Relaxed structures: In0.3125Ga0.6875As0.875Sb0.125/GaAs on GaAs(001)

Each layer is strained to the substrate's lattice, and an alloy is one quasirandom cell.

A superlattice of the two layers (As45Ga39In9Sb3), relaxed in r2SCAN:
96
Lattice="7.9917 0 0 0 7.9917 0 0 0 35.0395" pbc="T T T"
Ga 4.032 0.05 0.725
Ga 4.041 3.95 0.692
Ga 7.959 3.967 0.663
In 7.971 0.015 0.757
As 1.991 3.949 1.994
As 2.116 0.026 2.19
As 6.014 3.884 2.156
As 5.893 0.129 2.3
In 2.064 5.909 3.648
In 5.929 5.96 3.704
In 1.981 2.067 3.767
Ga 5.998 2.051 3.807
As 4.067 2.133 5.283
As 7.921 2.037 5.371
As 3.972 5.844 5.361
Sb 0.027 5.997 5.442
In 3.914 0.009 6.748
Ga 0.073 0.127 6.88
Ga 7.978 3.911 6.95
Ga 4.005 3.969 6.871
As 2.024 3.966 8.32
As 5.962 3.977 8.34
As 1.939 0.027 8.427
Sb 6.042 0.009 8.437
Ga 2.008 2.034 9.807
Ga 1.997 5.955 9.79
Ga 5.973 2.117 9.883
Ga 5.988 5.866 9.868
As 0.011 2.12 11.209
As 0.003 5.864 11.23
As 3.975 2.026 11.253
As 3.99 5.973 11.28
Ga 4.015 0.037 12.665
In 7.962 0.008 12.699
Ga 3.985 3.967 12.709
Ga 0.003 3.977 12.754
As 2.107 0.022 14.135
As 2.012 3.966 14.11
As 5.876 0.117 14.232
As 5.97 3.889 14.154
In 2.111 5.982 15.695
In 5.887 5.977 15.678
In 2.008 2 15.79
Ga 5.955 2.024 15.766
As 4.083 2.013 17.337
As 7.884 2 17.296
As 4.005 5.98 17.441
Sb 7.989 6.002 17.383
Ga 4.015 0.024 18.771
Ga 7.964 0.116 18.839
Ga 7.97 3.889 18.832
Ga 4.014 3.97 18.799
As 2.01 0.047 20.194
As 5.974 0.026 20.24
As 2.004 3.954 20.204
As 5.984 3.972 20.244
Ga 1.993 5.997 21.573
Ga 5.996 5.995 21.617
Ga 2.017 1.998 21.656
Ga 5.975 1.998 21.667
As 0.003 1.997 23.04
As 0.009 5.996 23.014
As 3.985 5.995 23.012
As 3.993 1.999 23.076
Ga 0.003 4.001 24.436
Ga 3.993 4.01 24.449
Ga 0.003 7.988 24.435
Ga 3.993 7.98 24.448
As 5.999 4.003 25.849
As 1.993 7.987 25.848
As 6 7.986 25.846
As 1.994 4.001 25.852
Ga 1.996 1.996 27.251
Ga 6 1.996 27.254
Ga 1.994 5.996 27.257
Ga 6.002 5.996 27.26
As 0.006 1.997 28.674
As 3.995 1.991 28.654
As 0.005 5.994 28.67
As 3.996 6 28.65
Ga 3.995 4 30.041
Ga 0.008 4.002 30.08
Ga 0.01 7.985 30.081
Ga 3.994 7.988 30.069
As 2.024 4.009 31.475
As 5.976 4.002 31.452
As 2.008 7.977 31.5
As 5.993 7.981 31.471
Ga 5.988 2.003 32.845
Ga 2.019 2.008 32.87
Ga 2.033 5.981 32.932
Ga 5.977 5.984 32.88
As 7.987 2.059 34.217
As 4.017 1.991 34.282
As 7.973 5.92 34.266
As 4.037 6.002 34.374
